Relaxed structures from a DFT study of MoO(CH2CHCH2) adsorbed on Mo(321)

They can include metastable forms and reference structures, such as a clean host or a free molecule. Learned potentials proposed many of the starting structures, and made any amorphous part.

A slab (C3H5Mo67O), relaxed in rev-vdW-DF2 with the first 30 atoms held:
76
Lattice="9.9571 0 0 -1.9914 11.1768 0 0 0 25" pbc="T T F"
Mo 0 0 6
Mo 7.966 1.863 6
Mo 5.974 3.726 6
Mo 3.983 5.588 6
Mo 1.991 7.451 6
Mo 0 9.314 6
Mo 2.987 0.532 6.841
Mo 0.996 2.395 6.841
Mo 8.961 4.258 6.841
Mo 6.97 6.121 6.841
Mo 4.978 7.983 6.841
Mo 2.987 9.846 6.841
Mo 5.974 1.065 7.683
Mo 3.983 2.927 7.683
Mo 1.991 4.79 7.683
Mo 0 6.653 7.683
Mo 7.966 8.516 7.683
Mo 5.974 10.379 7.683
Mo 8.961 1.597 8.525
Mo 6.97 3.46 8.525
Mo 4.978 5.322 8.525
Mo 2.987 7.185 8.525
Mo 0.996 9.048 8.525
Mo -0.996 10.911 8.525
Mo 3.983 0.266 9.366
Mo 1.991 2.129 9.366
Mo 0 3.992 9.366
Mo 7.966 5.854 9.366
Mo 5.974 7.717 9.366
Mo 3.983 9.58 9.366
Mo 6.987 0.796 10.209
Mo 4.997 2.66 10.219
Mo 3.006 4.514 10.219
Mo 1.008 6.379 10.193
Mo -0.985 8.25 10.215
Mo 6.991 10.108 10.212
Mo 0.041 1.31 11.069
Mo 8.013 3.178 11.063
Mo 5.999 5.048 11.083
Mo 4.028 6.896 11.057
Mo 2.026 8.762 11.063
Mo 0.043 10.622 11.065
Mo 3.028 1.832 11.902
Mo 1.031 3.715 11.923
Mo -0.974 5.594 11.861
Mo 7.002 7.445 11.911
Mo 5.003 9.288 11.9
Mo 3.025 11.154 11.905
Mo 7.985 0.536 12.742
Mo 1.993 6.138 12.7
Mo 5.982 2.388 12.771
Mo 4.028 4.252 12.828
Mo 0.021 7.959 12.765
Mo 7.986 9.841 12.767
Mo 0.958 1.064 13.492
Mo 8.95 2.948 13.481
Mo 7.025 4.761 13.456
Mo 2.963 8.505 13.544
Mo 0.97 10.399 13.49
Mo 4.971 6.658 13.677
Mo 3.953 1.544 14.247
Mo 7.953 7.114 14.237
Mo 5.934 9.167 14.222
Mo 3.977 10.911 14.231
Mo 2.046 3.391 14.282
Mo -0.022 5.33 14.317
Mo 2.884 5.974 15.099
O 1.37 4.789 15.672
C 6.054 7.357 15.682
C 4.958 6.423 16.104
H 7.031 6.982 16.135
H 5.857 8.353 16.19
H 5.323 5.44 16.42
C 3.774 6.951 16.779
H 3.699 8.038 16.897
H 3.411 6.379 17.647

A slab (C3H5Mo67O), relaxed in rev-vdW-DF2 with the first 30 atoms held:
76
Lattice="9.9571 0 0 -1.9914 11.1768 0 0 0 25" pbc="T T F"
Mo 0 0 6
Mo 7.966 1.863 6
Mo 5.974 3.726 6
Mo 3.983 5.588 6
Mo 1.991 7.451 6
Mo 0 9.314 6
Mo 2.987 0.532 6.841
Mo 0.996 2.395 6.841
Mo 8.961 4.258 6.841
Mo 6.97 6.121 6.841
Mo 4.978 7.983 6.841
Mo 2.987 9.846 6.841
Mo 5.974 1.065 7.683
Mo 3.983 2.927 7.683
Mo 1.991 4.79 7.683
Mo 0 6.653 7.683
Mo 7.966 8.516 7.683
Mo 5.974 10.379 7.683
Mo 8.961 1.597 8.525
Mo 6.97 3.46 8.525
Mo 4.978 5.322 8.525
Mo 2.987 7.185 8.525
Mo 0.996 9.048 8.525
Mo -0.996 10.911 8.525
Mo 3.983 0.266 9.366
Mo 1.991 2.129 9.366
Mo 0 3.992 9.366
Mo 7.966 5.854 9.366
Mo 5.974 7.717 9.366
Mo 3.983 9.58 9.366
Mo 6.99 0.794 10.21
Mo 4.996 2.665 10.208
Mo 3.011 4.523 10.216
Mo 1.013 6.38 10.222
Mo -0.99 8.243 10.187
Mo 6.979 10.114 10.221
Mo 0.047 1.305 11.062
Mo 8.003 3.171 11.067
Mo 6.023 5.037 11.066
Mo 4.018 6.909 11.075
Mo 2.04 8.754 11.062
Mo 0.026 10.616 11.064
Mo 3.019 1.842 11.904
Mo 1.037 3.699 11.907
Mo -0.963 5.579 11.919
Mo 6.994 7.459 11.876
Mo 5.002 9.311 11.925
Mo 2.997 11.155 11.852
Mo 5.984 2.37 12.746
Mo 0.007 7.981 12.732
Mo 7.988 0.546 12.769
Mo 4.003 4.246 12.768
Mo 2.05 6.103 12.808
Mo 7.958 9.814 12.775
Mo 0.96 1.083 13.489
Mo 8.918 2.921 13.493
Mo 6.969 4.807 13.48
Mo 5.04 6.64 13.464
Mo 0.964 10.393 13.506
Mo 2.984 8.529 13.621
Mo 3.964 1.586 14.241
Mo 1.958 3.412 14.241
Mo 3.947 10.98 14.245
Mo 0.035 5.264 14.286
Mo 5.957 8.975 14.272
Mo 7.926 7.188 14.354
Mo 0.951 7.705 15.002
O -0.636 6.649 15.696
C 4.015 9.319 15.874
C 2.894 8.312 15.984
H 5.008 8.871 16.198
H 3.248 7.342 16.369
C 3.77 10.68 16.386
H 2.134 8.733 16.696
H 6.626 0.008 16.837
H 2.834 10.84 16.933

A slab (C3H5Mo67O), relaxed in rev-vdW-DF2 with the first 30 atoms held:
76
Lattice="9.9571 0 0 -1.9914 11.1768 0 0 0 25" pbc="T T F"
Mo 0 0 6
Mo 7.966 1.863 6
Mo 5.974 3.726 6
Mo 3.983 5.588 6
Mo 1.991 7.451 6
Mo 0 9.314 6
Mo 2.987 0.532 6.841
Mo 0.996 2.395 6.841
Mo 8.961 4.258 6.841
Mo 6.97 6.121 6.841
Mo 4.978 7.983 6.841
Mo 2.987 9.846 6.841
Mo 5.974 1.065 7.683
Mo 3.983 2.927 7.683
Mo 1.991 4.79 7.683
Mo 0 6.653 7.683
Mo 7.966 8.516 7.683
Mo 5.974 10.379 7.683
Mo 8.961 1.597 8.525
Mo 6.97 3.46 8.525
Mo 4.978 5.322 8.525
Mo 2.987 7.185 8.525
Mo 0.996 9.048 8.525
Mo -0.996 10.911 8.525
Mo 3.983 0.266 9.366
Mo 1.991 2.129 9.366
Mo 0 3.992 9.366
Mo 7.966 5.854 9.366
Mo 5.974 7.717 9.366
Mo 3.983 9.58 9.366
Mo 6.989 0.789 10.218
Mo 4.991 2.654 10.193
Mo 2.998 4.525 10.215
Mo 1.016 6.383 10.212
Mo -0.979 8.248 10.209
Mo 6.989 10.111 10.219
Mo 0.025 1.323 11.083
Mo 8.011 3.17 11.058
Mo 6.009 5.037 11.063
Mo 4.026 6.896 11.065
Mo 2.032 8.762 11.069
Mo 0.047 10.629 11.063
Mo 3.009 1.868 11.862
Mo 1.028 3.719 11.911
Mo -0.971 5.562 11.9
Mo 7.008 7.428 11.905
Mo 5.019 9.283 11.902
Mo 3.022 11.166 11.923
Mo 5.975 2.412 12.7
Mo 0.019 7.987 12.742
Mo 8.011 0.527 12.828
Mo 4.004 4.234 12.766
Mo 2.011 6.116 12.767
Mo 7.974 9.839 12.771
Mo 1.052 1.036 13.456
Mo 6.945 4.78 13.544
Mo 4.953 6.674 13.49
Mo 2.95 8.516 13.492
Mo 0.984 10.399 13.481
Mo 8.953 2.932 13.676
Mo 1.979 3.39 14.237
Mo -0.042 5.442 14.223
Mo 7.959 7.185 14.231
Mo 5.945 8.996 14.246
Mo 3.961 1.605 14.317
Mo 4.037 10.843 14.282
Mo 6.869 2.246 15.098
O 5.352 1.062 15.672
C 0.079 3.635 15.684
C 8.948 2.692 16.104
H 1.059 3.266 16.136
H -0.124 4.629 16.192
H 9.32 1.708 16.411
C 7.763 3.207 16.786
H 7.682 4.292 16.913
H 7.404 2.625 17.649

A slab (C3H5Mo67O), relaxed in rev-vdW-DF2 with the first 30 atoms held:
76
Lattice="9.9571 0 0 -1.9914 11.1768 0 0 0 25" pbc="T T F"
Mo 0 0 6
Mo 7.966 1.863 6
Mo 5.974 3.726 6
Mo 3.983 5.588 6
Mo 1.991 7.451 6
Mo 0 9.314 6
Mo 2.987 0.532 6.841
Mo 0.996 2.395 6.841
Mo 8.961 4.258 6.841
Mo 6.97 6.121 6.841
Mo 4.978 7.983 6.841
Mo 2.987 9.846 6.841
Mo 5.974 1.065 7.683
Mo 3.983 2.927 7.683
Mo 1.991 4.79 7.683
Mo 0 6.653 7.683
Mo 7.966 8.516 7.683
Mo 5.974 10.379 7.683
Mo 8.961 1.597 8.525
Mo 6.97 3.46 8.525
Mo 4.978 5.322 8.525
Mo 2.987 7.185 8.525
Mo 0.996 9.048 8.525
Mo -0.996 10.911 8.525
Mo 3.983 0.266 9.366
Mo 1.991 2.129 9.366
Mo 0 3.992 9.366
Mo 7.966 5.854 9.366
Mo 5.974 7.717 9.366
Mo 3.983 9.58 9.366
Mo 6.988 0.793 10.224
Mo 4.998 2.66 10.214
Mo 3.011 4.52 10.213
Mo 1.013 6.381 10.223
Mo -0.99 8.238 10.179
Mo 6.976 10.117 10.217
Mo 2.035 8.761 11.037
Mo 0.035 1.313 11.066
Mo 8.002 3.171 11.069
Mo 6.019 5.036 11.07
Mo 4.019 6.904 11.073
Mo 0.019 10.62 11.064
Mo 3.022 1.843 11.899
Mo 1.034 3.7 11.908
Mo -0.97 5.584 11.921
Mo 6.984 7.47 11.874
Mo 5.004 9.324 11.918
Mo 2.999 11.145 11.883
Mo 0.013 7.994 12.731
Mo 7.982 9.853 12.747
Mo 7.973 0.538 12.802
Mo 5.996 2.362 12.764
Mo 4.001 4.252 12.771
Mo 2.042 6.096 12.799
Mo 0.952 1.099 13.502
Mo 8.919 2.929 13.497
Mo 6.976 4.825 13.479
Mo 5.016 6.633 13.494
Mo 0.948 10.401 13.493
Mo 2.976 8.483 13.607
Mo 3.975 1.558 14.217
Mo 1.946 3.43 14.239
Mo 5.98 9.001 14.247
Mo 0.047 5.291 14.286
Mo 7.939 7.227 14.335
Mo 3.855 10.947 14.328
Mo 0.897 7.778 15.018
C 4.288 7.752 15.455
O -0.64 6.667 15.703
H 4.274 6.668 15.722
C 3.046 8.497 15.871
H 5.181 8.189 16.021
C 3.359 9.919 16.246
H 2.45 7.902 16.623
H 2.479 10.455 16.642
H 4.182 10.001 16.983
